Relaxed structures: P31c Si3N4(10-10) on I-42d CuInS2(110)

2 cells of Si3N4(10-10) on 2 of CuInS2(110), with [1-210] along [1-10]; the film is strained by +0.4% and −1.1% in the plane and +0.2% along its normal. The learned potential PET-MAD placed the film on the substrate, for up to three pairs of terminations. DFT then relaxed up to 6 Å on each side of the interface, with the rest of the substrate held and the rest of the film rigid, and the same atoms of each slab alone.

The interface (24 Cu, 24 In, 96 N, 48 S and 72 Si atoms), relaxed in r2SCAN+rVV10:
264
Lattice="4.4591 6.3681 0 -9.0945 6.3681 0 0 0 56" pbc="T T F"
S 1.046 3.769 6.843
S -1.272 10.137 6.843
S -1.075 0.843 6.967
S -3.393 7.211 6.967
Cu -0.854 2.984 7.643
In -5.427 5.997 7.576
In 1.35 5.997 7.576
Cu -3.172 9.352 7.643
Cu -4.719 3.312 8.825
Cu 2.058 3.312 8.825
S -2.435 3.916 8.912
S -4.753 10.284 8.912
In -9.027 6.399 8.992
In -2.251 6.399 8.992
S -6.765 7.344 9.133
S 0.012 7.344 9.133
S -5.639 4.064 10.818
S 1.138 4.064 10.818
In -1.183 3.179 10.927
Cu -5.688 6.367 10.927
Cu 1.089 6.367 10.927
In -3.501 9.547 10.927
S -3.504 7.072 11.052
S 3.273 7.072 11.052
S -6.908 7.072 12.764
S -0.131 7.072 12.764
Cu 0 0 12.877
In -4.547 3.184 12.877
In 2.229 3.184 12.877
Cu -2.318 6.368 12.877
S -2.231 4.072 12.99
S -4.549 10.441 12.99
S -1.072 0.888 14.707
S -3.39 7.256 14.707
Cu -1.159 3.184 14.82
In -5.706 6.368 14.82
In 1.071 6.368 14.82
Cu -3.477 9.552 14.82
S 1.028 3.888 14.933
S -1.29 10.256 14.933
S -2.36 3.888 16.651
S -4.678 10.256 16.651
In 0 0 16.764
Cu -4.547 3.184 16.764
Cu 2.23 3.184 16.764
In -2.318 6.368 16.764
S -6.778 7.256 16.877
S -0.001 7.257 16.877
S -5.619 4.072 18.595
S 1.157 4.073 18.595
In -1.159 3.184 18.707
Cu -5.706 6.368 18.707
Cu 1.071 6.368 18.707
In -3.477 9.552 18.707
S -3.519 7.072 18.82
S 3.257 7.072 18.82
S -6.908 7.072 20.538
S -0.131 7.072 20.538
Cu 0 0 20.651
In -4.547 3.184 20.651
In 2.23 3.184 20.651
Cu -2.318 6.368 20.651
S -2.231 4.072 20.764
S -4.549 10.441 20.764
S -1.072 0.888 22.482
S -3.39 7.256 22.482
Cu -1.159 3.184 22.594
In -5.706 6.368 22.594
In 1.071 6.368 22.594
Cu -3.477 9.552 22.594
S 1.028 3.888 22.707
S -1.29 10.256 22.707
S -4.774 10.261 24.31
S -2.367 3.88 24.424
In -2.325 6.355 24.526
In -4.63 12.724 24.507
Cu -4.597 3.244 24.636
Cu 2.157 3.158 24.626
S -0.039 7.309 24.588
S -6.767 7.212 24.658
In -0.908 3.223 26.366
Cu 1.019 6.452 26.365
In -3.818 9.547 26.437
Cu -5.819 6.1 26.532
S 3.245 7.141 26.519
S -1.367 10.212 26.514
S 1.335 4.178 26.562
S -3.651 7.029 26.556
Cu -8.61 6.219 27.699
Cu -1.924 6.287 27.769
S -2.609 4.08 27.974
S -6.846 7.555 27.975
S 0.141 6.79 28.421
In -1.312 8.722 28.559
S -4.469 10.569 28.554
In 2.196 4.613 29.053
Si -2.003 3.727 29.945
Si -6.474 6.984 29.921
N -0.869 2.465 30.333
N -5.366 5.714 30.403
N -1.799 9.361 30.509
N 2.727 6.065 30.57
Si -0.56 0.86 30.694
N -3.457 3.69 30.809
N -0.945 4.874 30.755
N -7.973 6.872 30.765
N -5.438 8.142 30.782
N 1.668 3.655 30.946
Si -5.128 4.135 30.93
N -2.819 6.968 31.125
Si 0.052 3.599 31.319
Si -4.471 6.859 31.364
Si -6.259 9.17 31.842
Si -1.679 5.929 31.862
Si -2.066 8.38 31.897
Si 2.744 5.525 32.208
Si -3.336 3.604 32.529
Si -7.882 6.777 32.479
N -0.837 7.277 32.561
N -5.419 10.478 32.626
N -0.548 0.573 32.675
N -5.036 3.852 32.716
N -0.161 3.296 33.023
N -2.751 2.117 33.075
N -2.395 4.913 33.081
N -7.301 5.308 33.067
N -4.737 6.524 33.056
N -6.997 8.12 33.055
N 1.353 5.697 33.243
N -3.213 8.859 33.165
Si 0.577 7.252 33.524
Si -3.934 10.407 33.516
Si -1.116 1.977 33.574
Si -5.657 5.182 33.592
Si 0.605 4.387 34.121
Si -3.941 7.586 34.122
Si -2.23 5.173 34.745
Si -6.782 8.35 34.729
N -0.57 5.129 35.147
N -5.122 8.325 35.142
N 1.675 3.529 35.153
N -2.864 6.725 35.153
N 0.475 7.602 35.231
N -4.05 10.769 35.222
N -1.211 1.93 35.303
N -5.759 5.128 35.316
N -3.174 4.01 35.633
N -7.722 7.194 35.633
Si -2.814 2.34 35.901
Si -7.361 5.524 35.901
Si -0.027 6.315 36.275
Si -4.574 9.499 36.275
Si 0.016 1.54 36.46
Si -4.531 4.724 36.46
Si 1.691 3.932 36.832
Si -2.856 7.115 36.832
N 1.329 5.601 37.103
N -3.218 8.785 37.103
N -1.256 6.747 37.412
N -5.804 9.931 37.412
N 0.514 2.84 37.488
N -4.033 6.024 37.488
N 3.929 6.727 37.611
N 1.632 8.283 37.586
N -0.618 9.911 37.611
N -2.915 11.467 37.586
Si 2.266 6.734 38.027
Si -2.281 9.918 38.027
Si -3.881 2.794 38.612
Si -8.428 5.978 38.612
Si -1.113 6.74 39.142
Si -5.66 9.924 39.142
Si 0.67 2.472 39.173
Si -3.877 5.656 39.173
N -3.098 4.118 39.416
N -7.645 7.302 39.416
N 1.8 3.682 39.703
N 2.093 6.483 39.731
N -2.747 6.866 39.703
N -0.181 8.076 39.728
N -2.455 9.667 39.731
N -4.729 11.26 39.728
N -0.473 5.274 39.754
N -5.02 8.458 39.754
N -0.825 2.525 40.04
N -5.372 5.709 40.04
Si -1.603 4.064 40.283
Si 1.161 5.147 40.317
Si -6.151 7.248 40.283
Si -3.386 8.331 40.317
Si -1.606 1.201 40.846
Si -6.153 4.385 40.846
Si -0.006 8.324 41.432
Si -4.553 11.508 41.432
N 1.657 8.315 41.849
N -2.891 11.499 41.849
N 3.91 6.69 41.87
N -0.637 9.874 41.87
N -1.756 4.429 41.967
N 1.018 5.158 42.046
N -6.303 7.613 41.967
N -3.53 8.342 42.046
N -0.945 7.194 42.355
N -5.492 10.378 42.355
Si -0.584 5.524 42.624
Si -5.131 8.708 42.624
Si -2.257 3.131 42.998
Si -6.804 6.315 42.998
Si 2.246 4.724 43.182
Si -2.301 7.908 43.182
Si -0.539 0.747 43.555
Si -5.086 3.932 43.555
N -0.9 2.417 43.825
N -5.447 5.601 43.825
N -3.486 3.563 44.134
N -8.033 6.747 44.134
N 2.743 6.024 44.21
N -1.804 9.208 44.21
N 1.695 3.534 44.281
N -0.593 5.128 44.3
N -2.853 6.718 44.281
N -5.141 8.312 44.3
Si 0.044 3.579 44.703
Si -4.503 6.763 44.703
Si -1.672 6.003 45.312
Si -6.219 9.187 45.312
Si -3.379 3.595 45.853
Si 2.858 5.662 45.94
Si -7.926 6.779 45.853
Si -1.689 8.846 45.94
N -0.969 7.273 46.25
N -5.517 10.457 46.25
N -0.473 0.549 46.377
N -0.114 3.328 46.381
N -5.02 3.733 46.377
N -2.456 4.936 46.393
N -4.661 6.512 46.381
N -7.003 8.12 46.393
N -2.74 2.289 46.725
N -7.287 5.473 46.725
Si -1.089 2.03 46.882
Si -5.636 5.214 46.882
N 1.421 5.734 46.876
N -3.126 8.918 46.876
Si 0.621 4.383 47.55
Si -3.926 7.567 47.55
Si 0.13 6.811 47.582
Si -4.417 9.995 47.582
Si -2.144 5.218 48.066
Si -6.691 8.402 48.066
N -0.538 5.335 48.329
N -5.085 8.519 48.329
Si -2.975 2.411 48.538
Si -7.522 5.595 48.538
N -1.232 2.061 48.694
N 1.357 3.31 48.685
N -5.78 5.245 48.694
N -3.191 6.494 48.685
N 0.256 7.815 48.888
N -4.291 10.999 48.888
N -3.065 4.056 49.032
N -7.612 7.239 49.032
Si 0.324 2.067 49.187
Si -4.223 5.251 49.187

The strained slab of P31c Si3N4(10-10) alone (96 N and 72 Si atoms), relaxed in r2SCAN+rVV10:
168
Lattice="4.4591 6.3681 0 -9.0945 6.3681 0 0 0 32" pbc="T T F"
Si -1.956 3.631 6.532
Si -6.503 6.815 6.532
N -0.798 2.442 6.683
N -5.345 5.626 6.683
N 2.536 6.201 6.814
N -2.011 9.385 6.814
N -3.51 3.629 7.011
N -0.927 4.878 7.038
N -8.057 6.813 7.011
N -5.474 8.062 7.037
Si -0.696 0.799 7.179
Si -5.244 3.983 7.179
N 1.732 3.728 7.384
N -2.815 6.912 7.383
Si 0.124 3.608 7.65
Si -4.424 6.792 7.65
Si 2.402 5.203 8.126
Si -2.145 8.387 8.126
Si -1.657 5.959 8.164
Si -6.205 9.143 8.164
Si -3.354 3.611 8.829
Si -7.901 6.795 8.828
N -0.855 7.314 8.833
N -5.403 10.498 8.832
N -0.464 0.688 8.984
N -5.011 3.872 8.984
N -2.747 2.13 9.337
N -0.188 3.333 9.328
N -2.39 4.914 9.345
N -7.294 5.313 9.337
N -4.735 6.517 9.328
N -6.937 8.098 9.345
N 1.292 5.666 9.444
N -3.256 8.85 9.444
Si 0.587 7.241 9.763
Si -3.961 10.425 9.763
Si -1.111 1.991 9.867
Si -5.658 5.175 9.867
Si 0.594 4.407 10.406
Si -3.953 7.591 10.406
Si -2.234 5.173 11.022
Si -6.781 8.357 11.022
N 1.673 3.537 11.426
N -0.584 5.125 11.442
N -2.874 6.721 11.426
N -5.131 8.309 11.442
N 0.49 7.586 11.485
N -4.057 10.77 11.485
N -1.219 1.946 11.589
N -5.766 5.13 11.589
N -3.183 4.013 11.906
N -7.73 7.197 11.906
Si -2.822 2.343 12.174
Si -7.37 5.527 12.174
Si -0.036 6.318 12.548
Si -4.583 9.502 12.548
Si 0.008 1.543 12.732
Si -4.54 4.727 12.732
Si 1.682 3.935 13.105
Si -2.865 7.119 13.105
N 1.321 5.604 13.376
N -3.227 8.788 13.376
N -1.265 6.751 13.684
N -5.812 9.935 13.684
N 0.505 2.844 13.761
N -4.042 6.028 13.761
N 3.921 6.73 13.883
N 1.624 8.286 13.859
N -0.627 9.914 13.883
N -2.924 11.47 13.859
Si 2.257 6.737 14.299
Si -2.29 9.921 14.299
Si -3.89 2.797 14.885
Si -8.437 5.981 14.885
Si 0.661 2.476 15.445
Si -3.886 5.66 15.445
Si -1.121 6.743 15.414
Si -5.668 9.927 15.414
N -3.107 4.121 15.689
N -7.654 7.305 15.689
N 1.792 3.685 15.975
N -0.482 5.277 16.027
N 2.084 6.486 16.003
N -2.756 6.869 15.975
N -0.19 8.079 16
N -5.029 8.461 16.027
N -2.463 9.67 16.003
N -4.737 11.263 16
N -0.834 2.529 16.312
N -5.381 5.713 16.312
Si -1.612 4.067 16.555
Si 1.153 5.151 16.589
Si -6.159 7.251 16.555
Si -3.395 8.335 16.589
Si -1.615 1.204 17.118
Si -6.162 4.388 17.118
Si -0.014 8.328 17.704
Si -4.562 11.512 17.704
N 3.901 6.694 18.142
N 1.648 8.318 18.122
N -0.646 9.878 18.142
N -2.899 11.502 18.122
N -1.765 4.432 18.24
N -6.312 7.616 18.24
N 1.009 5.162 18.319
N -3.538 8.346 18.319
N -0.954 7.197 18.628
N -5.501 10.381 18.628
Si -0.593 5.527 18.896
Si -5.14 8.711 18.896
Si -2.265 3.134 19.27
Si -6.813 6.318 19.27
Si 2.237 4.727 19.455
Si -2.31 7.911 19.455
Si -0.547 0.751 19.827
Si -5.094 3.935 19.827
N -0.909 2.42 20.098
N -5.456 5.604 20.098
N -3.495 3.567 20.407
N -8.042 6.751 20.407
N 2.735 6.028 20.483
N -1.813 9.212 20.483
N 1.686 3.537 20.554
N -0.602 5.131 20.573
N -2.861 6.721 20.554
N -5.149 8.315 20.573
Si 0.035 3.582 20.976
Si -4.512 6.766 20.976
Si -1.68 6.006 21.585
Si -6.228 9.19 21.585
Si -3.388 3.598 22.126
Si -7.935 6.782 22.126
Si 2.849 5.665 22.213
Si -1.698 8.849 22.213
N -0.978 7.276 22.523
N -5.525 10.46 22.523
N -0.482 0.552 22.649
N -5.029 3.736 22.649
N -0.123 3.331 22.653
N -2.465 4.94 22.665
N -4.67 6.515 22.653
N -7.012 8.124 22.665
N -2.748 2.292 22.997
N -7.296 5.476 22.997
N 1.412 5.737 23.149
N -3.135 8.921 23.149
Si -1.098 2.034 23.155
Si -5.645 5.217 23.155
Si 0.612 4.387 23.823
Si -3.935 7.571 23.823
Si 0.122 6.814 23.855
Si -4.426 9.998 23.855
Si -2.153 5.221 24.338
Si -6.7 8.405 24.338
N -0.547 5.338 24.601
N -5.094 8.522 24.601
Si -2.984 2.414 24.811
Si -7.531 5.598 24.811
N -1.241 2.064 24.967
N 1.348 3.314 24.957
N -5.788 5.248 24.967
N -3.199 6.498 24.957
N 0.248 7.818 25.161
N -4.3 11.002 25.161
N -3.074 4.059 25.304
N -7.621 7.243 25.304
Si 0.316 2.07 25.459
Si -4.232 5.254 25.459

The interface (24 Cu, 24 In, 96 N, 48 S and 72 Si atoms), relaxed in r2SCAN+rVV10:
264
Lattice="4.4591 6.3681 0 -9.0945 6.3681 0 0 0 56" pbc="T T F"
S 1.046 3.769 6.522
S -1.272 10.137 6.522
S -1.075 0.843 6.646
S -3.393 7.211 6.646
Cu -0.854 2.984 7.323
In -5.427 5.997 7.255
In 1.35 5.997 7.255
Cu -3.172 9.352 7.323
Cu -4.719 3.312 8.504
Cu 2.058 3.312 8.504
S -2.435 3.916 8.591
S -4.753 10.284 8.591
In -9.027 6.399 8.672
In -2.251 6.399 8.672
S -6.765 7.344 8.812
S 0.012 7.344 8.812
S -5.639 4.064 10.497
S 1.138 4.064 10.497
In -1.183 3.179 10.606
Cu -5.688 6.367 10.606
Cu 1.089 6.367 10.606
In -3.501 9.547 10.606
S -3.504 7.072 10.731
S 3.273 7.072 10.731
S -6.908 7.072 12.443
S -0.131 7.072 12.443
Cu 0 0 12.556
In -4.547 3.184 12.556
In 2.229 3.184 12.556
Cu -2.318 6.368 12.556
S -2.231 4.072 12.669
S -4.549 10.441 12.669
S -1.072 0.888 14.386
S -3.39 7.256 14.386
Cu -1.159 3.184 14.499
In -5.706 6.368 14.499
In 1.071 6.368 14.499
Cu -3.477 9.552 14.499
S 1.028 3.888 14.612
S -1.29 10.256 14.612
S -2.36 3.888 16.33
S -4.678 10.256 16.33
In 0 0 16.443
Cu -4.547 3.184 16.443
Cu 2.23 3.184 16.443
In -2.318 6.368 16.443
S -6.778 7.256 16.556
S -0.001 7.257 16.556
S -5.619 4.072 18.274
S 1.157 4.073 18.274
In -1.159 3.184 18.386
Cu -5.706 6.368 18.386
Cu 1.071 6.368 18.386
In -3.477 9.552 18.386
S -3.519 7.072 18.499
S 3.257 7.072 18.499
S -6.908 7.072 20.217
S -0.131 7.072 20.217
Cu 0 0 20.33
In -4.547 3.184 20.33
In 2.23 3.184 20.33
Cu -2.318 6.368 20.33
S -2.231 4.072 20.443
S -4.549 10.441 20.443
S -1.072 0.888 22.161
S -3.39 7.256 22.161
Cu -1.159 3.184 22.273
In -5.706 6.368 22.273
In 1.071 6.368 22.273
Cu -3.477 9.552 22.273
S 1.028 3.888 22.386
S -1.29 10.256 22.386
Cu -4.312 3.249 24.083
In -2.27 6.133 24.089
S -4.699 10.283 24.09
In -0.034 0.038 24.217
Cu 2.248 3.22 24.18
S -0.064 7.324 24.233
S -6.825 7.314 24.297
S -2.146 3.732 24.373
Cu -5.542 6.12 25.632
S -1.263 10.301 25.816
S 1.134 4.108 25.935
Cu 0.504 6.293 26.116
S -3.536 6.93 26.093
In -3.573 9.395 26.108
S -0.972 0.768 26.372
In -0.798 3.219 27.298
In 2.463 5.044 27.808
Cu -8.341 6.781 27.878
S -0.308 7.2 28.016
In -0.542 9.772 28.052
S -4.235 10.822 28.142
Cu -2.49 6.57 28.177
S -2.687 4.262 28.699
N -3.93 7.908 28.871
N 0.523 4.566 28.978
N -0.594 2.207 29.218
N -5.248 5.423 29.231
S -6.955 7.914 29.248
N 2.343 6.303 29.497
Si 0.693 6.129 29.672
Si -3.565 9.309 29.702
N -1.929 9.474 29.665
Si -4.33 6.641 29.799
Si 0.597 3.168 29.887
Si -1.257 1.117 30.27
Si -5.77 4.429 30.463
Si -2.861 3.585 30.92
Si -7.44 6.829 31.061
N -2.375 2.005 31.289
N 0.191 6.41 31.319
N -4.28 9.588 31.303
N -0.035 0.496 31.36
N -4.493 3.751 31.404
N -6.917 5.254 31.417
N -4.139 6.813 31.52
N 0.508 3.593 31.568
N -2.092 4.818 31.831
Si -0.404 4.99 32.094
N -6.658 7.965 32.093
Si -4.968 8.22 32.134
Si 1.168 7.413 32.4
Si -3.376 10.598 32.451
Si -3.269 5.825 32.652
Si 1.275 2.651 32.777
Si 4.017 6.643 33.033
Si -4.936 3.462 33.052
N 2.322 6.415 33.268
N -2.181 9.613 33.287
N 0.362 8.402 33.596
N -4.22 11.59 33.605
N 0.182 1.736 33.729
N -4.294 4.922 33.712
N -0.054 5.218 33.776
N -2.357 6.772 33.802
N -4.563 8.457 33.791
N 2.181 3.601 33.88
Si 1.614 5.166 34.239
Si -2.9 8.342 34.228
Si -1.244 5.906 34.81
Si -5.778 9.091 34.831
Si 0.625 1.732 35.381
Si -3.922 4.917 35.381
Si 0.464 8.316 35.35
Si -4.083 11.5 35.35
N -2.21 4.71 35.625
N -6.757 7.894 35.625
N -0.125 0.257 35.911
N -4.672 3.441 35.911
N 1.802 5.392 35.94
N -0.473 6.984 35.936
N -2.745 8.576 35.94
N -5.02 10.168 35.936
N -2.398 1.848 35.963
N -6.946 5.032 35.963
N 0.064 3.119 36.248
N -4.483 6.303 36.248
Si -1.648 3.324 36.491
Si -6.195 6.508 36.491
Si 2.738 6.724 36.525
Si -1.809 9.908 36.525
Si 1.042 4.306 37.054
Si -3.506 7.49 37.054
Si -0.646 6.734 37.64
Si -5.194 9.918 37.64
N 2.229 3.613 38.078
N -0.069 5.175 38.058
N -2.319 6.797 38.078
N -4.616 8.359 38.058
N -2.043 3.343 38.176
N -6.59 6.527 38.176
N 2.679 6.855 38.255
N -1.868 10.039 38.255
N 0.095 8.003 38.564
N -4.452 11.187 38.564
Si 1.788 8.235 38.832
Si -2.759 11.419 38.832
Si -0.994 4.257 39.206
Si -5.542 7.441 39.206
Si 3.507 5.85 39.391
Si -1.04 9.034 39.391
Si 1.833 3.458 39.763
Si -2.715 6.642 39.763
N 0.14 3.227 40.034
N -4.407 6.411 40.034
N -1.822 5.264 40.343
N -6.369 8.448 40.343
N 2.455 4.937 40.419
N -2.092 8.121 40.419
N -0.029 0.398 40.542
N -2.276 2.025 40.517
N -4.576 3.582 40.542
N -6.824 5.209 40.517
Si -0.604 1.959 40.958
Si -5.152 5.143 40.958
Si -3.463 2.715 41.543
Si -8.01 5.899 41.543
Si 2.854 4.917 42.103
Si -1.765 5.132 42.073
Si -1.693 8.101 42.103
Si -6.312 8.316 42.073
N 0.019 7.894 42.347
N -4.528 11.078 42.347
N 2.104 3.441 42.633
N -2.443 6.625 42.633
N -0.427 2.208 42.662
N -2.702 3.8 42.659
N -0.169 5.032 42.685
N -4.975 5.392 42.662
N -7.249 6.984 42.659
N -4.716 8.216 42.685
N 2.293 6.303 42.971
N -2.254 9.487 42.971
Si 0.509 3.54 43.248
Si 0.582 6.508 43.214
Si -4.038 6.724 43.248
Si -3.966 9.692 43.214
Si -1.188 1.122 43.776
Si -5.735 4.306 43.776
Si -2.909 3.597 44.369
Si -7.456 6.781 44.369
N -2.318 2.019 44.733
N -6.866 5.203 44.733
N -0.03 0.455 44.831
N -4.578 3.639 44.831
N 0.188 6.491 44.881
N -4.359 9.675 44.881
N 0.438 3.623 44.986
N -4.109 6.807 44.986
N -2.19 4.884 45.273
N -6.737 8.068 45.273
Si -0.492 5.003 45.485
Si -5.039 8.187 45.485
Si 1.237 7.448 45.846
Si -3.31 10.632 45.846
Si 1.303 2.745 46.258
Si -3.245 5.929 46.258
Si 4.059 6.645 46.518
Si -0.489 9.83 46.518
N 2.347 6.471 46.768
N -2.2 9.655 46.768
N 0.413 8.421 46.978
N -4.134 11.605 46.978
N -0.204 5.002 47.134
N -4.751 8.186 47.134
N 0.376 1.642 47.301
N -4.171 4.826 47.301
N 2.238 3.766 47.441
N -2.309 6.95 47.441
Si 1.397 5.315 47.678
Si -3.15 8.499 47.678
Si -1.136 5.846 48.342
Si -5.683 9.03 48.342
Si 0.536 8.06 48.648
Si -4.011 11.244 48.648
Si -3.473 4.354 48.848
Si -8.02 7.538 48.848
N 0.516 6.407 48.95
N -4.031 9.591 48.95
N -2.057 4.94 49.358
N -6.604 8.124 49.358
N -4.182 3.012 49.54
N -8.729 6.196 49.54

The strained slab of P31c Si3N4(10-10) alone (96 N and 72 Si atoms), relaxed in r2SCAN+rVV10:
168
Lattice="4.4591 6.3681 0 -9.0945 6.3681 0 0 0 33.6" pbc="T T F"
N 0.333 4.614 6.551
N -4.214 7.798 6.551
N 2.432 6.563 6.718
N -2.116 9.746 6.718
N 0.546 1.639 7.152
N -4.001 4.822 7.151
Si 1.04 5.947 7.25
Si -3.508 9.13 7.25
Si 0.568 3.292 7.444
Si -3.979 6.475 7.444
Si -1.104 1.077 7.754
Si -5.652 4.261 7.754
Si -3.121 3.731 8.405
Si -7.668 6.915 8.405
N -2.283 2.18 8.648
N -6.829 5.364 8.648
N 0.327 6.422 8.784
N -4.22 9.606 8.784
N -0.172 0.223 8.956
N -4.72 3.407 8.956
N 0.431 3.652 9.113
N -4.116 6.835 9.112
N -2.168 4.897 9.308
N -6.715 8.081 9.308
Si -0.459 5.067 9.579
Si -5.006 8.251 9.578
Si 1.247 7.526 9.836
Si -3.3 10.71 9.836
Si 1.263 2.678 10.242
Si -3.285 5.862 10.242
Si 4.003 6.597 10.608
Si -0.545 9.781 10.607
N 2.304 6.481 10.818
N -2.244 9.665 10.818
N 0.383 8.399 11.107
N -4.164 11.583 11.107
N 0.234 1.709 11.211
N -4.313 4.893 11.211
N -0.094 5.253 11.264
N -4.642 8.437 11.264
N 2.163 3.623 11.358
N -2.385 6.806 11.358
Si 1.574 5.201 11.726
Si -2.974 8.384 11.726
Si -1.256 5.923 12.325
Si -5.803 9.107 12.325
Si 0.466 8.312 12.85
Si -4.081 11.496 12.85
Si 0.627 1.729 12.88
Si -3.92 4.913 12.88
N -2.208 4.706 13.124
N -6.755 7.891 13.124
N -0.123 0.253 13.41
N -4.67 3.437 13.41
N 1.804 5.388 13.439
N -0.471 6.98 13.436
N -2.743 8.572 13.439
N -5.018 10.164 13.436
N -2.396 1.844 13.462
N -6.943 5.028 13.462
N 0.066 3.115 13.748
N -4.481 6.299 13.748
Si -1.646 3.32 13.991
Si -6.193 6.504 13.991
Si 2.741 6.72 14.025
Si -1.807 9.904 14.025
Si 1.044 4.302 14.553
Si -3.504 7.486 14.553
Si -0.644 6.73 15.14
Si -5.191 9.914 15.14
N 2.231 3.609 15.578
N -0.067 5.171 15.557
N -2.317 6.793 15.578
N -4.614 8.355 15.557
N -2.041 3.339 15.675
N -6.588 6.523 15.675
N 2.681 6.851 15.754
N -1.866 10.035 15.754
N 0.097 7.999 16.063
N -4.45 11.183 16.063
Si 1.79 8.231 16.331
Si -2.757 11.415 16.331
Si -0.992 4.254 16.706
Si -5.54 7.438 16.706
Si 3.51 5.846 16.89
Si -1.038 9.03 16.89
Si 1.835 3.454 17.263
Si -2.713 6.638 17.263
N 0.142 3.223 17.533
N -4.405 6.407 17.533
N -1.819 5.26 17.842
N -6.367 8.444 17.842
N 2.457 4.933 17.918
N -2.09 8.117 17.918
N -0.027 0.395 18.041
N -2.274 2.021 18.016
N -4.574 3.578 18.041
N -6.821 5.205 18.016
Si -0.602 1.955 18.457
Si -5.149 5.139 18.457
Si -3.461 2.711 19.042
Si -8.008 5.895 19.042
Si 2.857 4.913 19.603
Si -1.763 5.128 19.572
Si -1.691 8.097 19.603
Si -6.31 8.312 19.572
N 0.021 7.891 19.846
N -4.526 11.075 19.846
N 2.107 3.437 20.133
N -2.441 6.621 20.133
N -0.425 2.204 20.161
N -2.7 3.796 20.158
N -0.167 5.028 20.184
N -4.973 5.388 20.161
N -7.247 6.98 20.158
N -4.714 8.212 20.184
N 2.295 6.299 20.47
N -2.252 9.483 20.47
Si 0.511 3.536 20.747
Si 0.584 6.504 20.713
Si -4.036 6.72 20.747
Si -3.964 9.688 20.713
Si -1.186 1.118 21.276
Si -5.733 4.302 21.276
Si -2.907 3.593 21.869
Si -7.454 6.777 21.869
N -2.316 2.015 22.233
N -6.863 5.199 22.233
N -0.028 0.451 22.331
N -4.576 3.635 22.331
N 0.19 6.487 22.38
N -4.357 9.671 22.38
N 0.44 3.619 22.486
N -4.107 6.803 22.486
N -2.188 4.88 22.772
N -6.735 8.064 22.772
Si -0.49 4.999 22.984
Si -5.037 8.183 22.984
Si 1.239 7.444 23.345
Si -3.308 10.628 23.345
Si 1.305 2.741 23.758
Si -3.243 5.925 23.758
Si 4.061 6.642 24.017
Si -0.487 9.826 24.017
N 2.349 6.467 24.267
N -2.198 9.651 24.267
N 0.415 8.417 24.478
N -4.132 11.601 24.478
N -0.202 4.998 24.633
N -4.749 8.182 24.633
N 0.378 1.638 24.8
N -4.169 4.822 24.8
N 2.24 3.762 24.941
N -2.307 6.946 24.941
Si 1.399 5.311 25.177
Si -3.148 8.495 25.177
Si -1.134 5.842 25.841
Si -5.681 9.026 25.841
Si 0.538 8.056 26.148
Si -4.009 11.24 26.148
Si -3.471 4.35 26.347
Si -8.018 7.534 26.347
N 0.518 6.403 26.449
N -4.029 9.588 26.449
N -2.055 4.936 26.857
N -6.602 8.12 26.857
N -4.18 3.008 27.04
N -8.727 6.192 27.04
